Relaxed structures from a DFT study of randomly placed Pt vacancies in PtSi (Pnma); 3.0 per 100 lattice sites, or 6% of the Pt sites

They can include metastable forms, forms that only their symmetry keeps from distorting, and reference structures, such as a clean host or a free molecule. Many lattices were held, and may come from another functional. Learned potentials proposed many of the starting structures, and made any amorphous part.

A periodic cell (94 Pt and 100 Si atoms), relaxed in PBEsol with the lattice free:
194
Lattice="5.5136 3.5809 -11.8907 11.0165 7.1395 5.9335 5.5146 -14.2968 0.0086" pbc="T T T"
Si 7.249 -0.892 -11.367
Pt 11.005 -9.787 -10.741
Pt 10.96 -6.23 -10.713
Pt 8.238 -2.672 -10.031
Pt 8.237 0.881 -10.007
Pt 8.255 4.465 -10.043
Si 10.01 -8.028 -9.386
Si 9.991 -4.448 -9.376
Si 10.025 -0.878 -9.382
Si 4.55 2.674 -9.417
Si 10.052 2.693 -9.395
Si 10.052 6.318 -9.417
Si 11.993 -9.888 -8.387
Si 11.987 -6.227 -8.387
Si 12.015 -2.661 -8.413
Si 6.411 0.618 -8.39
Si 12.047 0.883 -8.417
Si 12.015 4.428 -8.413
Si 6.448 -2.653 -8.308
Pt 8.158 -8.028 -7.759
Pt 13.788 -8.031 -7.76
Pt 8.109 -4.477 -7.766
Pt 13.806 -4.447 -7.789
Pt 13.811 -0.843 -7.774
Pt 13.806 2.667 -7.76
Pt 13.775 6.242 -7.786
Pt 8.196 -0.903 -7.711
Pt 8.301 2.697 -7.746
Pt 10.991 -8.065 -7.095
Pt 10.974 -4.413 -7.065
Pt 11.023 -0.84 -7.093
Pt 5.556 2.491 -7.117
Pt 11.049 2.595 -7.069
Pt 16.523 2.666 -7.086
Pt 11.028 6.191 -7.056
Pt 16.536 -4.447 -7.016
Pt 16.528 -0.892 -7.039
Si 9.21 -9.816 -6.463
Si 14.722 8.035 -6.452
Si 9.16 -6.239 -6.445
Si 14.789 -6.234 -6.45
Si 9.181 -2.701 -6.42
Si 20.214 -2.672 -6.424
Si 14.739 -2.64 -6.395
Si 3.796 0.836 -6.449
Si 9.255 4.456 -6.421
Si 14.748 4.453 -6.411
Si 9.367 0.874 -6.341
Si 14.991 0.878 -6.303
Si 7.071 -8.006 -5.58
Si 7.051 -4.464 -5.591
Si 12.779 -8.03 -5.461
Si 12.768 -4.454 -5.464
Si 7.121 -0.928 -5.534
Si 7.306 2.674 -5.458
Si 18.279 -4.479 -5.401
Si 12.793 -0.865 -5.417
Si 18.255 -0.907 -5.416
Si 12.824 2.634 -5.408
Si 18.228 2.66 -5.405
Si 12.787 6.231 -5.439
Pt 11 -9.877 -4.856
Pt 16.522 8.11 -4.914
Pt 16.525 -6.303 -4.756
Pt 5.51 -6.231 -4.826
Pt 10.976 -6.23 -4.826
Pt 5.48 -2.679 -4.824
Pt 16.492 -2.569 -4.756
Pt 10.974 -2.514 -4.802
Pt 5.528 0.845 -4.766
Pt 11.014 4.265 -4.765
Pt 16.514 4.408 -4.777
Pt 8.292 0.872 -4.158
Pt 8.245 -9.776 -4.138
Pt 8.229 -6.245 -4.149
Pt 13.762 -6.242 -4.133
Pt 8.211 -2.757 -4.15
Pt 13.738 -2.734 -4.105
Pt 19.272 -2.72 -4.085
Pt 2.755 0.894 -4.101
Pt 13.851 0.879 -4.149
Pt 19.178 0.877 -4.147
Pt 8.249 4.514 -4.125
Pt 13.773 4.507 -4.122
Pt 13.786 7.995 -4.109
Si 10.004 -8.042 -3.509
Si 4.503 -4.446 -3.466
Si 10.01 -4.41 -3.501
Si 15.564 -4.443 -3.471
Si 4.505 -0.921 -3.463
Si 10.089 -0.675 -3.521
Si 10.113 2.422 -3.492
Si 15.668 2.494 -3.454
Si 4.509 2.691 -3.471
Si 10.084 6.166 -3.468
Si 15.693 6.289 -3.361
Si 15.691 -0.721 -3.311
Si 11.894 0.85 -2.714
Si 17.351 0.944 -2.618
Si 6.481 -9.808 -2.476
Si 11.998 -9.82 -2.498
Si 11.986 -6.257 -2.508
Si 6.474 -6.25 -2.475
Si 6.482 -2.682 -2.478
Si 11.973 -2.683 -2.471
Si 6.492 0.921 -2.466
Si 17.522 -6.214 -2.443
Si 17.458 -2.515 -2.428
Si 12.03 4.437 -2.439
Pt 8.296 -0.907 -1.862
Pt 8.316 2.681 -1.855
Pt 8.261 -11.586 -1.819
Pt 8.257 -8 -1.821
Pt 13.799 -8.039 -1.837
Pt 8.255 -4.503 -1.817
Pt 13.767 -4.488 -1.83
Pt 19.317 -4.51 -1.823
Pt 2.762 -0.878 -1.779
Pt 13.849 -0.892 -1.836
Pt 13.935 2.737 -1.843
Pt 13.902 6.195 -1.797
Pt 11.013 -8.006 -1.172
Pt 11.008 -4.529 -1.152
Pt 5.491 -11.593 -1.118
Pt 5.496 -8.039 -1.114
Pt 5.503 -4.461 -1.113
Pt 16.541 -4.349 -1.141
Pt 5.531 -0.868 -1.126
Pt 11.048 -0.934 -1.083
Pt 11.116 2.64 -1.097
Pt 5.524 2.732 -1.115
Pt 11.084 6.273 -1.14
Si 15.428 4.451 -1.026
Si 14.964 0.912 -0.679
Si 9.23 -9.79 -0.477
Si 3.707 -6.279 -0.452
Si 14.772 -6.252 -0.508
Si 3.72 -2.682 -0.459
Si 9.275 -2.695 -0.519
Si 14.783 -2.648 -0.542
Si 3.732 0.927 -0.48
Si 9.291 0.887 -0.505
Si 9.29 4.461 -0.518
Si 9.389 -6.256 -0.4
Si 12.862 -0.847 0.446
Si 12.978 2.71 0.417
Si 7.268 -11.622 0.514
Si 7.284 -8.045 0.502
Si 12.774 -8.037 0.493
Si 7.302 -4.459 0.494
Si 12.782 -4.493 0.496
Si 18.333 -4.471 0.478
Si 1.754 -0.899 0.524
Si 7.307 -0.878 0.476
Si 7.298 2.688 0.479
Si 12.911 6.182 0.457
Pt 16.527 -6.223 1.128
Pt 16.515 -2.646 1.149
Pt 11.045 0.857 1.15
Pt 11.039 4.481 1.139
Pt 10.992 -9.672 1.172
Pt 5.502 -6.253 1.167
Pt 11.002 -2.874 1.186
Pt 5.497 -2.672 1.157
Pt 5.504 0.933 1.151
Pt 8.228 -9.865 1.84
Pt 8.309 -6.254 1.794
Pt 13.722 -6.276 1.791
Pt 8.266 -2.633 1.812
Pt 13.748 -2.645 1.804
Pt 8.269 0.9 1.818
Pt 13.798 0.906 1.829
Pt 8.254 4.435 1.82
Pt 13.766 4.454 1.892
Si 10.098 -7.824 2.444
Si 10.029 6.262 2.448
Si 10.09 -4.686 2.466
Si 15.524 -4.464 2.47
Si 10.071 -0.952 2.459
Si 15.527 -0.881 2.472
Si 10.058 2.674 2.454
Si 11.851 -6.287 3.234
Si 17.505 -6.221 3.449
Si 12.008 0.891 3.448
Si 11.979 -9.825 3.501
Si 11.988 -2.714 3.489
Si 11.991 4.476 3.473
Pt 13.758 -8.059 4.123
Pt 13.748 -4.493 4.098
Pt 13.75 -0.913 4.117
Pt 13.77 2.655 4.151
Pt 11.009 2.666 4.786
Pt 11.004 6.316 4.751
Si 14.707 -2.701 5.451

A periodic cell (94 Pt and 100 Si atoms), relaxed in PBEsol with the lattice free:
194
Lattice="5.5115 3.5757 -11.9065 11.0012 7.1364 5.9385 5.5092 -14.2894 0.003" pbc="T T T"
Si 7.245 -0.885 -11.376
Pt 10.98 -9.783 -10.748
Pt 10.941 -6.235 -10.722
Pt 8.245 4.465 -10.055
Pt 8.232 -2.681 -10.04
Pt 8.23 0.886 -10.018
Si 9.982 -8.024 -9.389
Si 9.963 -4.458 -9.386
Si 10.009 -0.886 -9.4
Si 4.533 2.678 -9.419
Si 10.043 2.685 -9.409
Si 10.047 6.307 -9.432
Si 11.981 -9.885 -8.397
Si 11.967 -6.23 -8.406
Si 11.996 -2.668 -8.432
Si 6.405 0.626 -8.402
Si 12.032 0.871 -8.442
Si 12.008 4.402 -8.428
Si 6.439 -2.658 -8.327
Pt 13.776 -8.027 -7.777
Pt 8.081 -4.482 -7.763
Pt 13.775 -4.445 -7.809
Pt 13.79 -0.843 -7.802
Pt 8.295 2.695 -7.755
Pt 13.791 2.657 -7.772
Pt 13.761 6.247 -7.799
Pt 8.153 -8.019 -7.741
Pt 8.183 -0.904 -7.722
Pt 10.984 -8.062 -7.103
Pt 16.513 -4.511 -7.059
Pt 10.95 -4.418 -7.077
Pt 16.507 -0.91 -7.071
Pt 11.005 -0.849 -7.11
Pt 5.548 2.49 -7.121
Pt 11.042 2.567 -7.079
Pt 16.5 2.665 -7.089
Pt 11.02 6.149 -7.068
Si 9.191 -9.806 -6.464
Si 14.766 -6.239 -6.465
Si 3.787 0.839 -6.46
Si 14.705 8.043 -6.466
Si 9.144 -6.232 -6.439
Si 9.159 -2.704 -6.426
Si 14.713 -2.65 -6.434
Si 20.186 -2.672 -6.429
Si 9.25 4.446 -6.429
Si 14.728 4.453 -6.43
Si 9.352 0.866 -6.349
Si 14.983 0.863 -6.318
Si 7.063 -7.993 -5.569
Si 7.03 -4.47 -5.583
Si 12.768 -8.025 -5.47
Si 12.749 -4.439 -5.472
Si 7.105 -0.931 -5.545
Si 7.299 2.669 -5.463
Si 18.254 -4.465 -5.428
Si 12.781 -0.863 -5.444
Si 18.211 -0.911 -5.432
Si 12.818 2.62 -5.419
Si 18.205 2.656 -5.409
Si 12.776 6.229 -5.443
Pt 10.988 -9.876 -4.864
Pt 16.499 8.121 -4.921
Pt 16.505 -6.344 -4.774
Pt 5.468 -6.238 -4.812
Pt 10.966 -6.23 -4.83
Pt 5.469 -2.683 -4.828
Pt 16.484 -2.664 -4.847
Pt 10.97 -2.52 -4.815
Pt 5.521 0.838 -4.775
Pt 11.007 4.231 -4.771
Pt 16.499 4.442 -4.808
Pt 8.205 -2.751 -4.153
Pt 8.289 0.868 -4.164
Pt 13.832 0.868 -4.168
Pt 8.237 -9.776 -4.135
Pt 8.216 -6.237 -4.144
Pt 13.75 -6.225 -4.146
Pt 13.742 -2.704 -4.121
Pt 19.229 -2.697 -4.081
Pt 2.749 0.891 -4.11
Pt 19.119 0.868 -4.134
Pt 8.242 4.514 -4.133
Pt 13.764 4.495 -4.134
Pt 13.765 8.017 -4.119
Si 9.994 -8.04 -3.513
Si 4.477 -4.457 -3.473
Si 15.553 -4.462 -3.486
Si 10.002 -4.406 -3.507
Si 4.493 -0.923 -3.47
Si 10.086 -0.677 -3.526
Si 10.118 2.397 -3.489
Si 15.635 2.521 -3.537
Si 4.506 2.682 -3.472
Si 10.079 6.135 -3.472
Si 15.674 6.3 -3.373
Si 15.689 -0.832 -3.331
Si 11.901 0.849 -2.7
Si 17.254 0.966 -2.636
Si 6.47 -9.8 -2.473
Si 11.99 -9.822 -2.504
Si 6.457 -6.251 -2.47
Si 11.98 -6.248 -2.512
Si 17.495 -6.195 -2.455
Si 6.469 -2.687 -2.482
Si 11.977 -2.669 -2.481
Si 6.488 0.909 -2.473
Si 17.381 -2.434 -2.438
Si 12.03 4.432 -2.438
Pt 8.29 -0.901 -1.866
Pt 8.318 2.676 -1.862
Pt 8.25 -11.584 -1.825
Pt 8.245 -7.995 -1.822
Pt 13.789 -8.034 -1.848
Pt 2.745 -4.466 -1.764
Pt 8.246 -4.494 -1.82
Pt 13.757 -4.47 -1.839
Pt 19.284 -4.503 -1.821
Pt 2.754 -0.874 -1.784
Pt 13.856 -0.859 -1.828
Pt 13.955 2.703 -1.849
Pt 13.887 6.189 -1.808
Pt 11.006 -8.004 -1.181
Pt 10.996 -4.512 -1.162
Pt 16.523 -4.318 -1.158
Pt 5.479 -11.584 -1.117
Pt 5.482 -8.039 -1.108
Pt 5.495 -4.464 -1.113
Pt 5.521 -0.876 -1.128
Pt 11.055 -0.924 -1.082
Pt 11.13 2.642 -1.089
Pt 5.522 2.716 -1.121
Pt 11.075 6.279 -1.145
Si 15.346 0.906 -0.994
Si 15.409 4.442 -1.033
Si 9.219 -9.789 -0.484
Si 3.699 -6.272 -0.452
Si 14.756 -6.241 -0.52
Si 3.715 -2.672 -0.457
Si 9.27 -2.684 -0.526
Si 14.764 -2.63 -0.54
Si 3.726 0.924 -0.478
Si 9.296 0.888 -0.508
Si 9.292 4.455 -0.526
Si 9.385 -6.252 -0.408
Si 12.9 -0.805 0.432
Si 13.025 2.664 0.402
Si 7.255 -11.613 0.515
Si 7.272 -8.042 0.501
Si 12.761 -8.031 0.485
Si 7.296 -4.457 0.489
Si 12.766 -4.48 0.489
Si 18.303 -4.462 0.474
Si 1.749 -0.89 0.524
Si 7.3 -0.874 0.472
Si 7.297 2.684 0.474
Si 12.9 6.171 0.45
Pt 16.505 -6.206 1.119
Pt 11.033 4.483 1.137
Pt 10.985 -9.679 1.153
Pt 5.494 -6.258 1.168
Pt 10.996 -2.856 1.18
Pt 5.49 -2.678 1.157
Pt 16.492 -2.629 1.156
Pt 5.5 0.925 1.15
Pt 11.035 0.861 1.157
Pt 8.22 -9.856 1.839
Pt 13.701 -6.264 1.782
Pt 8.302 -6.249 1.789
Pt 8.26 -2.63 1.807
Pt 13.73 -2.641 1.81
Pt 8.267 0.899 1.822
Pt 8.249 4.438 1.815
Pt 13.753 0.902 1.887
Pt 13.748 4.442 1.889
Si 10.081 -7.839 2.439
Si 10.018 6.264 2.441
Si 10.076 -4.673 2.454
Si 15.502 -4.454 2.47
Si 10.059 -0.946 2.46
Si 15.484 -0.871 2.483
Si 10.048 2.68 2.453
Si 11.832 -6.301 3.227
Si 17.478 -6.209 3.445
Si 11.97 -9.85 3.485
Si 11.968 -2.711 3.49
Si 11.982 0.895 3.471
Si 11.975 4.481 3.47
Pt 13.741 -8.037 4.114
Pt 13.727 -4.495 4.103
Pt 13.722 -0.928 4.149
Pt 10.989 2.684 4.792
Pt 10.988 6.32 4.754
Si 14.665 -2.713 5.481

A periodic cell (94 Pt and 100 Si atoms), relaxed in PBEsol with the lattice free:
194
Lattice="-5.5215 3.5579 11.8585 11.0985 -7.1143 5.9553 11.0984 10.6891 0.0217" pbc="T T T"
Si 7.318 6.203 0.536
Pt 11.057 8.037 1.191
Pt 2.767 0.848 1.805
Pt 8.286 4.462 1.827
Pt 8.279 8.037 1.858
Pt 13.863 8.012 1.851
Si 4.627 6.033 2.432
Si 4.585 -0.803 2.469
Si 4.635 2.929 2.459
Si 10.104 6.225 2.507
Si 10.105 9.818 2.521
Si 10.25 2.677 2.73
Si 6.41 4.583 3.279
Si 6.532 -2.647 3.467
Si 1.008 0.902 3.487
Si 6.541 0.958 3.503
Si 12.026 1.144 3.539
Si 12.037 4.24 3.533
Si 12.079 7.95 3.516
Si 6.477 8.238 3.558
Pt 8.324 -0.914 4.126
Pt 2.785 -0.85 4.118
Pt 2.821 2.62 4.093
Pt 8.359 2.688 4.138
Pt 8.312 6.212 4.125
Pt 13.843 2.684 4.179
Pt 13.9 6.285 4.156
Pt 8.293 9.801 4.191
Pt 5.55 -0.825 4.8
Pt 11.132 -0.692 4.807
Pt 16.63 2.624 4.807
Pt 0.031 2.731 4.814
Pt 5.571 2.766 4.824
Pt 11.113 6.061 4.822
Pt 16.662 6.273 4.832
Pt 11.095 9.77 4.822
Pt 5.554 6.475 4.887
Si 9.306 0.937 5.435
Si 9.319 -2.645 5.477
Si 14.893 0.846 5.451
Si 3.982 0.934 5.528
Si 9.296 4.433 5.464
Si 3.78 4.46 5.468
Si 14.852 4.465 5.486
Si 20.403 4.461 5.505
Si 9.309 7.969 5.464
Si 14.864 8.061 5.483
Si 9.335 11.602 5.488
Si 12.903 -4.454 6.434
Si 1.807 -0.887 6.425
Si 12.922 -0.835 6.431
Si 1.819 2.679 6.399
Si 12.799 2.69 6.381
Si 1.809 6.227 6.412
Si 7.306 6.286 6.448
Si 7.314 9.815 6.433
Si 7.305 -4.456 6.471
Si 7.317 -0.854 6.452
Si 7.297 2.708 6.46
Si 18.397 2.665 6.454
Si 12.886 6.205 6.466
Pt 11.077 -6.192 7.109
Pt 11.128 -2.576 7.083
Pt 5.537 -2.517 7.105
Pt 16.633 0.744 7.088
Pt 0.053 0.921 7.09
Pt 11.079 0.987 7.088
Pt 11.102 4.358 7.09
Pt 16.64 4.441 7.069
Pt 5.552 4.527 7.116
Pt -0.019 4.644 7.086
Pt 11.077 7.968 7.102
Pt 13.92 -2.683 7.738
Pt 2.864 0.908 7.709
Pt 8.256 0.923 7.737
Pt 2.805 7.99 7.687
Pt 8.273 8.042 7.747
Pt 8.319 -2.693 7.777
Pt 13.891 0.953 7.765
Pt 2.769 4.392 7.762
Pt 19.387 4.447 7.836
Pt 8.324 4.499 7.786
Pt 13.897 4.452 7.8
Pt 13.861 7.996 7.782
Pt 8.368 11.622 7.8
Si 4.634 9.507 8.349
Si 10.121 -4.399 8.424
Si 10.1 -0.824 8.418
Si 4.647 -0.663 8.376
Si 4.628 2.568 8.353
Si -0.937 2.757 8.396
Si 10.13 6.194 8.442
Si 15.697 6.264 8.418
Si 4.609 6.39 8.363
Si 10.127 9.798 8.417
Si 10.088 2.671 8.465
Si 15.783 2.611 8.592
Si 6.376 0.87 9.168
Si 6.4 7.989 9.183
Si 6.514 -2.749 9.443
Si 12.101 -2.627 9.409
Si 1.023 0.912 9.397
Si 12.14 0.892 9.38
Si 12.107 4.398 9.426
Si 1.003 4.523 9.417
Si 6.524 4.452 9.437
Si 12.101 7.985 9.442
Si 6.549 11.547 9.409
Si 17.559 4.167 9.454
Pt 2.831 -0.87 10.021
Pt 13.91 -0.931 10.032
Pt 8.31 -0.849 10.04
Pt -2.735 2.693 10.049
Pt 2.823 2.657 10.047
Pt 2.803 6.203 10.023
Pt 2.836 9.802 10.02
Pt 8.348 -4.4 10.075
Pt 8.318 2.685 10.078
Pt 13.945 2.658 10.106
Pt 8.326 6.265 10.057
Pt 13.914 6.265 10.078
Pt 8.352 9.806 10.065
Pt 11.113 -0.792 10.745
Pt 5.573 -0.964 10.804
Pt 5.576 2.609 10.758
Pt 11.123 2.569 10.751
Pt 0.044 2.732 10.75
Pt 16.682 5.971 10.76
Pt 11.111 6.153 10.784
Pt 5.562 6.25 10.763
Pt 0.059 6.397 10.777
Pt 5.582 9.779 10.763
Pt 11.138 9.8 10.755
Pt 5.577 13.361 10.76
Si 9.326 -2.613 11.38
Si 3.818 0.878 11.398
Si 14.927 0.879 11.419
Si 9.306 4.448 11.402
Si 14.897 4.385 11.419
Si -1.717 4.507 11.36
Si 3.806 4.462 11.358
Si 3.772 8 11.389
Si 9.327 8.017 11.394
Si 14.917 8.013 11.386
Si 3.781 11.552 11.379
Si 9.335 11.586 11.393
Si 9.402 0.89 11.455
Si 7.336 -4.49 12.366
Si 1.816 -0.883 12.353
Si 7.369 -0.896 12.361
Si -3.738 2.656 12.352
Si 1.818 2.688 12.37
Si 7.328 2.705 12.393
Si 12.904 2.664 12.402
Si 12.909 6.235 12.37
Si 1.816 6.283 12.382
Si 7.337 6.266 12.36
Si 7.334 9.786 12.392
Pt 5.55 -2.808 13.035
Pt 0.023 0.929 13.005
Pt 16.659 4.176 13.046
Pt 11.073 4.256 13.045
Pt 5.543 4.456 13.004
Pt 0.022 4.653 13.049
Pt 5.55 8.003 13.019
Pt 11.096 7.958 13.035
Pt 5.586 0.842 13.062
Pt 8.314 -2.696 13.694
Pt 2.806 0.888 13.702
Pt 8.367 0.907 13.666
Pt 2.791 4.441 13.689
Pt 8.29 4.515 13.726
Pt 13.872 4.534 13.715
Pt 8.325 8.032 13.737
Pt 13.88 8.044 13.71
Si 10.17 -0.641 14.309
Si 10.177 2.427 14.299
Si 10.146 6.142 14.347
Si 4.601 -0.946 14.361
Si 4.606 2.682 14.359
Si 15.707 6.106 14.372
Si 10.14 9.796 14.353
Si 11.981 0.878 15.038
Si 6.558 -2.654 15.355
Si 6.562 0.98 15.373
Si 12.107 4.376 15.373
Si 12.097 8.013 15.359
Pt 2.815 -0.9 15.999
Pt 8.381 -0.872 15.97
Pt 8.414 2.633 15.973
Pt 13.9 6.258 16.008
Pt 5.598 -0.824 16.68
Pt 11.191 2.489 16.707
Si 9.446 0.898 17.42

A periodic cell (94 Pt and 100 Si atoms), relaxed in PBEsol with the lattice free:
194
Lattice="-11.0303 -3.5653 -5.9255 -5.5306 7.1343 11.8787 0.004 14.2768 -5.9425" pbc="T T T"
Pt -8.287 11.585 -10.056
Si -10.06 7.972 -8.373
Si -10.051 11.587 -8.392
Pt -8.272 9.73 -7.758
Pt -8.264 6.2 -7.75
Pt -11.011 6.112 -7.113
Pt -11.026 9.797 -7.052
Pt -5.504 9.759 -7.084
Pt -5.516 13.325 -7.062
Pt -11.032 13.394 -7.057
Si -7.336 4.445 -6.399
Si -7.305 11.547 -6.427
Si -12.811 11.565 -6.426
Si -7.128 7.996 -6.341
Si -9.493 2.67 -5.583
Si -9.469 -0.865 -5.549
Si -9.25 6.169 -5.454
Si -3.722 13.39 -5.481
Si -9.236 9.796 -5.436
Si -3.73 9.771 -5.433
Si -9.26 13.386 -5.432
Pt -11.026 -2.63 -4.753
Pt -11.068 0.897 -4.811
Pt -11.025 4.438 -4.787
Pt -5.544 4.609 -4.772
Pt -11.014 8.022 -4.769
Pt -5.541 11.417 -4.775
Pt -0.028 11.539 -4.783
Pt -11.045 11.589 -4.779
Pt -8.23 7.987 -4.16
Pt -2.674 8.015 -4.173
Pt -8.311 0.897 -4.134
Pt -8.297 4.35 -4.105
Pt -13.804 11.571 -4.12
Pt -8.299 11.62 -4.103
Pt -2.785 11.638 -4.147
Pt -13.824 15.188 -4.117
Pt -8.273 15.164 -4.1
Pt -2.753 15.153 -4.113
Si -12.045 -0.867 -3.457
Si -6.543 -0.859 -3.473
Si -12.041 2.666 -3.453
Si -6.483 2.729 -3.455
Si -6.412 6.451 -3.487
Si -6.425 9.558 -3.504
Si -0.885 9.618 -3.522
Si -6.48 13.312 -3.481
Si -0.964 13.351 -3.47
Si -12.012 6.242 -3.428
Si -12.033 9.811 -3.425
Si -12.025 13.379 -3.445
Si -4.629 8.029 -2.734
Si -10.076 0.9 -2.477
Si -4.517 0.858 -2.476
Si -10.041 8.03 -2.462
Si -4.543 11.572 -2.468
Si -10.072 15.178 -2.459
Si -4.54 15.189 -2.477
Si -10.052 4.47 -2.45
Si -4.504 4.469 -2.433
Si -10.074 11.593 -2.434
Pt -8.242 9.786 -1.861
Pt -2.744 9.797 -1.879
Pt -13.785 13.362 -1.86
Pt -8.291 -0.917 -1.816
Pt -8.267 2.668 -1.8
Pt -2.607 2.72 -1.797
Pt -8.218 6.235 -1.841
Pt -2.582 6.212 -1.843
Pt -13.806 6.255 -1.805
Pt -13.805 9.853 -1.807
Pt -2.758 13.33 -1.84
Pt -8.275 13.367 -1.828
Pt -5.437 2.64 -1.131
Pt -11.041 2.692 -1.112
Pt -11.02 6.269 -1.107
Pt -5.419 6.268 -1.096
Pt -11.044 9.79 -1.124
Pt -5.499 9.806 -1.091
Pt -11.058 13.411 -1.122
Pt -5.515 13.42 -1.139
Pt -11.04 16.992 -1.139
Pt -5.53 16.998 -1.116
Si -1.091 4.478 -1.041
Si -12.846 0.905 -0.469
Si -7.279 0.88 -0.491
Si -1.723 0.923 -0.508
Si -7.23 4.468 -0.515
Si -7.253 8.021 -0.477
Si -1.705 7.989 -0.546
Si -1.717 11.529 -0.546
Si -7.275 11.571 -0.517
Si -12.893 15.121 -0.473
Si -7.304 15.163 -0.482
Si -12.841 4.494 -0.445
Si -12.878 8.075 -0.446
Si -13.161 11.666 -0.192
Si -3.582 6.19 0.428
Si -3.692 9.763 0.445
Si -9.251 2.685 0.511
Si -3.605 2.728 0.461
Si -9.236 6.254 0.497
Si -9.279 9.798 0.485
Si -9.287 13.368 0.5
Si -3.729 13.354 0.476
Si -14.782 16.897 0.524
Si -9.271 16.95 0.501
Si -3.755 16.967 0.512
Si -14.828 6.309 0.551
Si -14.929 10.019 0.72
Si -15.054 13.029 0.915
Pt -5.512 0.845 1.148
Pt -5.494 4.426 1.148
Pt -11.206 11.601 1.137
Pt -11.067 15.219 1.137
Pt -11.046 0.9 1.161
Pt -11.07 4.494 1.178
Pt -11.055 8.024 1.17
Pt -5.49 8.028 1.178
Pt -5.528 11.643 1.155
Pt -5.524 15.227 1.166
Pt -13.886 4.515 1.834
Pt -8.278 4.477 1.836
Pt -8.264 8.035 1.834
Pt -2.744 8.015 1.836
Pt -13.836 8.146 1.847
Pt -8.319 11.567 1.802
Pt -2.753 11.552 1.784
Pt -13.833 15.021 1.824
Pt -8.273 15.146 1.831
Pt -8.308 18.726 1.821
Pt -2.761 4.468 1.886
Si -12.035 2.695 2.485
Si -6.49 2.665 2.476
Si -6.483 6.23 2.483
Si -12.084 6.28 2.514
Si -12.089 9.843 2.482
Si -6.486 9.831 2.484
Si -12.043 13.386 2.462
Si -6.499 13.401 2.491
Si -12.052 16.972 2.469
Si -6.478 17.021 2.507
Si -15.491 11.535 2.914
Si -15.732 4.611 3.315
Si -10.074 11.596 3.439
Si -10.053 4.511 3.49
Si -4.521 4.474 3.478
Si -10.083 8.073 3.477
Si -4.539 8.054 3.487
Si -4.497 11.628 3.471
Si -10.059 15.148 3.453
Si -4.528 15.159 3.482
Si -10.064 18.713 3.455
Si -4.527 18.752 3.538
Si -15.624 8.093 3.588
Pt -2.766 2.636 4.134
Pt -13.79 2.669 4.12
Pt -8.278 2.675 4.116
Pt -13.973 6.277 4.135
Pt -8.286 6.305 4.136
Pt -2.769 6.282 4.149
Pt -8.282 9.772 4.124
Pt -13.941 9.867 4.125
Pt -8.272 13.388 4.121
Pt -8.262 16.915 4.123
Pt -11.109 6.293 4.806
Pt -5.534 6.28 4.81
Pt -5.538 9.847 4.819
Pt -11.095 9.869 4.824
Pt -11.043 13.41 4.796
Pt -5.516 13.392 4.844
Pt -5.492 20.646 4.824
Pt -5.472 16.899 4.853
Si -12.893 4.498 5.442
Si -7.285 18.733 5.421
Si -7.324 4.493 5.455
Si -12.898 8.07 5.454
Si -7.329 11.601 5.476
Si -7.122 15.155 5.547
Si -7.096 8.064 5.575
Si -9.266 6.284 6.431
Si -9.279 9.824 6.426
Si -3.822 6.31 6.499
Si -9.275 13.396 6.465
Pt -11.079 4.514 7.065
Pt -5.565 4.591 7.121
Pt -11.049 8.065 7.094
Pt -5.567 11.577 7.129
Pt -8.199 8.069 7.746
Pt -8.312 11.563 7.767
Si -6.435 6.459 8.386
Si -6.35 13.57 8.424
Si -6.416 9.691 8.458
Pt -8.26 6.246 10.022
